Relaxed structures from a DFT study of the reaction 2 Sb (top layer) → Sb2(g) + a dimer vacancy (desorption of a group V dimer) at the two atoms of one dimer (bare Sb and bare Sb) on clean Si(001)-2×1, strained by +3.0% in its plane

They can include metastable forms and reference structures, such as a clean host or a free molecule. Learned potentials proposed many of the starting structures, and made any amorphous part.

A slab (H32Sb2Si110), relaxed in r2SCAN+rVV10 with the first 64 atoms held:
144
Lattice="15.836 0 0 0 15.836 0 0 0 22.5" pbc="T T F"
H 1.98 0.826 6
H 5.939 0.826 6
H 9.898 0.826 6
H 13.857 0.826 6
H 1.98 3.134 6
H 5.939 3.134 6
H 9.898 3.134 6
H 13.857 3.134 6
H 1.98 4.785 6
H 5.939 4.785 6
H 9.898 4.785 6
H 13.857 4.785 6
H 1.98 7.093 6
H 5.939 7.093 6
H 9.898 7.093 6
H 13.857 7.093 6
H 1.98 8.743 6
H 5.939 8.743 6
H 9.898 8.743 6
H 13.857 8.743 6
H 1.98 11.052 6
H 5.939 11.052 6
H 9.898 11.052 6
H 13.857 11.052 6
H 1.98 12.703 6
H 5.939 12.703 6
H 9.898 12.703 6
H 13.857 12.703 6
H 1.98 15.011 6
H 5.939 15.011 6
H 9.898 15.011 6
H 13.857 15.011 6
Si 1.98 1.98 6.943
Si 5.939 1.98 6.943
Si 9.898 1.98 6.943
Si 13.857 1.98 6.943
Si 1.98 5.939 6.943
Si 5.939 5.939 6.943
Si 9.898 5.939 6.943
Si 13.857 5.939 6.943
Si 1.98 9.898 6.943
Si 5.939 9.898 6.943
Si 9.898 9.898 6.943
Si 13.857 9.898 6.943
Si 1.98 13.857 6.943
Si 5.939 13.857 6.943
Si 9.898 13.857 6.943
Si 13.857 13.857 6.943
Si 0 1.98 8.273
Si 3.959 1.98 8.273
Si 7.918 1.98 8.273
Si 11.877 1.98 8.273
Si 0 5.939 8.273
Si 3.959 5.939 8.273
Si 7.918 5.939 8.273
Si 11.877 5.939 8.273
Si 0 9.898 8.273
Si 3.959 9.898 8.273
Si 7.918 9.898 8.273
Si 11.877 9.898 8.273
Si 0 13.857 8.273
Si 3.959 13.857 8.273
Si 7.918 13.857 8.273
Si 11.877 13.857 8.273
Si 3.97 0 9.602
Si 7.853 0 9.593
Si 11.891 0 9.599
Si 15.778 0 9.593
Si 4.016 3.956 9.593
Si 7.907 3.958 9.606
Si 11.928 3.961 9.607
Si 15.822 3.958 9.601
Si 3.973 7.918 9.603
Si 7.865 7.918 9.599
Si 11.902 7.918 9.597
Si 15.778 7.918 9.597
Si 4.016 11.879 9.593
Si 7.907 11.877 9.606
Si 11.928 11.875 9.607
Si 15.822 11.878 9.601
Si 1.944 0 10.821
Si 9.86 0 10.81
Si 2.013 3.957 10.821
Si 9.923 3.973 10.85
Si 1.947 7.918 10.823
Si 9.88 7.918 10.815
Si 2.013 11.879 10.821
Si 9.923 11.863 10.85
Si 5.908 0 11.033
Si 13.835 0 11.026
Si 5.961 3.95 11.025
Si 13.884 3.957 11.034
Si 5.916 7.918 11.033
Si 13.836 7.918 11.037
Si 5.961 11.887 11.026
Si 13.884 11.879 11.034
Si 1.98 1.979 12.105
Si 9.889 1.972 12.107
Si 1.98 5.937 12.106
Si 9.921 5.968 12.121
Si 1.98 9.899 12.105
Si 9.921 9.868 12.121
Si 1.98 13.857 12.106
Si 9.889 13.865 12.108
Si 5.938 1.975 12.424
Si 13.865 1.972 12.415
Si 5.925 5.927 12.406
Si 13.859 5.934 12.42
Si 5.925 9.909 12.406
Si 13.859 9.902 12.42
Si 5.937 13.861 12.423
Si 13.866 13.864 12.415
Si 8.042 1.848 13.633
Si 0.132 1.876 13.625
Si 11.758 2.046 13.612
Si 3.829 2.077 13.624
Si 3.828 5.833 13.625
Si 8.044 5.95 13.581
Si 11.746 5.867 13.605
Si 0.129 6.035 13.621
Si 0.13 9.8 13.621
Si 8.044 9.885 13.58
Si 3.827 10.003 13.625
Si 11.746 9.968 13.604
Si 3.829 13.758 13.626
Si 11.758 13.791 13.612
Si 0.132 13.96 13.626
Si 8.041 13.988 13.633
Si 2.948 -0.001 14.336
Si 10.85 0 14.341
Si 8.945 3.904 14.309
Si 1.009 3.956 14.334
Si 2.956 7.918 14.331
Si 1.01 11.88 14.334
Si 8.943 11.931 14.308
Si 11.165 3.95 14.899
Si 11.164 11.886 14.896
Si 0.724 0 14.993
Si 8.622 0 15.035
Si 3.233 3.955 14.988
Si 0.732 7.918 14.974
Si 3.235 11.881 14.989
Sb 11.416 7.918 15.22
Sb 8.5 7.918 15.273

A slab (H32Si110), relaxed in r2SCAN+rVV10 with the first 64 atoms held:
142
Lattice="15.836 0 0 0 15.836 0 0 0 22.5" pbc="T T F"
H 1.98 0.826 6
H 5.939 0.826 6
H 9.898 0.826 6
H 13.857 0.826 6
H 1.98 3.134 6
H 5.939 3.134 6
H 9.898 3.134 6
H 13.857 3.134 6
H 1.98 4.785 6
H 5.939 4.785 6
H 9.898 4.785 6
H 13.857 4.785 6
H 1.98 7.093 6
H 5.939 7.093 6
H 9.898 7.093 6
H 13.857 7.093 6
H 1.98 8.743 6
H 5.939 8.743 6
H 9.898 8.743 6
H 13.857 8.743 6
H 1.98 11.052 6
H 5.939 11.052 6
H 9.898 11.052 6
H 13.857 11.052 6
H 1.98 12.703 6
H 5.939 12.703 6
H 9.898 12.703 6
H 13.857 12.703 6
H 1.98 15.011 6
H 5.939 15.011 6
H 9.898 15.011 6
H 13.857 15.011 6
Si 1.98 1.98 6.943
Si 5.939 1.98 6.943
Si 9.898 1.98 6.943
Si 13.857 1.98 6.943
Si 1.98 5.939 6.943
Si 5.939 5.939 6.943
Si 9.898 5.939 6.943
Si 13.857 5.939 6.943
Si 1.98 9.898 6.943
Si 5.939 9.898 6.943
Si 9.898 9.898 6.943
Si 13.857 9.898 6.943
Si 1.98 13.857 6.943
Si 5.939 13.857 6.943
Si 9.898 13.857 6.943
Si 13.857 13.857 6.943
Si 0 1.98 8.273
Si 3.959 1.98 8.273
Si 7.918 1.98 8.273
Si 11.877 1.98 8.273
Si 0 5.939 8.273
Si 3.959 5.939 8.273
Si 7.918 5.939 8.273
Si 11.877 5.939 8.273
Si 0 9.898 8.273
Si 3.959 9.898 8.273
Si 7.918 9.898 8.273
Si 11.877 9.898 8.273
Si 0 13.857 8.273
Si 3.959 13.857 8.273
Si 7.918 13.857 8.273
Si 11.877 13.857 8.273
Si 3.971 0 9.597
Si 7.856 0 9.604
Si 11.878 0 9.616
Si 15.777 0 9.591
Si 0.001 3.953 9.588
Si 4.02 3.951 9.583
Si 7.912 3.963 9.616
Si 11.918 3.963 9.605
Si 3.983 7.918 9.603
Si 7.862 7.918 9.609
Si 11.886 7.918 9.605
Si 15.783 7.918 9.592
Si 0 11.883 9.588
Si 4.02 11.885 9.583
Si 7.912 11.874 9.615
Si 11.918 11.873 9.606
Si 1.944 0 10.815
Si 2.02 3.953 10.816
Si 1.952 7.918 10.815
Si 9.873 7.919 10.845
Si 2.02 11.883 10.815
Si 9.851 0 10.861
Si 9.933 4.016 10.88
Si 9.932 11.822 10.879
Si 5.902 0 11.03
Si 13.834 0 11.024
Si 13.894 3.935 11
Si 5.951 3.952 11.016
Si 5.912 7.918 11.047
Si 13.835 7.917 11.013
Si 5.951 11.884 11.016
Si 13.893 11.901 11.001
Si 1.979 1.975 12.102
Si 1.982 5.937 12.096
Si 1.983 9.9 12.094
Si 1.979 13.86 12.103
Si 9.887 2.009 12.152
Si 9.815 6.027 12.214
Si 9.815 9.81 12.214
Si 9.887 13.828 12.153
Si 5.93 1.976 12.413
Si 13.872 1.971 12.414
Si 5.943 5.905 12.399
Si 13.908 5.921 12.371
Si 5.945 9.931 12.398
Si 13.908 9.914 12.372
Si 5.931 13.861 12.412
Si 13.872 13.864 12.414
Si 11.774 5.446 13.318
Si 11.775 10.387 13.318
Si 0.134 1.871 13.624
Si 11.781 2.025 13.632
Si 3.829 2.071 13.62
Si 3.839 5.832 13.6
Si 0.143 6.03 13.62
Si 0.145 9.81 13.618
Si 3.839 9.999 13.597
Si 3.83 13.765 13.62
Si 11.781 13.811 13.633
Si 0.133 13.968 13.626
Si 8.004 1.879 13.671
Si 7.961 6.044 13.718
Si 7.96 9.79 13.72
Si 8.004 13.956 13.672
Si 8.805 3.982 14.223
Si 8.803 11.852 14.222
Si 2.941 -0.001 14.336
Si 1.009 3.948 14.33
Si 2.959 7.916 14.303
Si 1.009 11.892 14.33
Si 10.887 0 14.403
Si 11.092 11.911 14.85
Si 11.094 3.923 14.853
Si 0.714 0.002 15.005
Si 8.647 0 14.979
Si 3.231 3.96 14.961
Si 0.731 7.92 14.971
Si 3.232 11.874 14.957
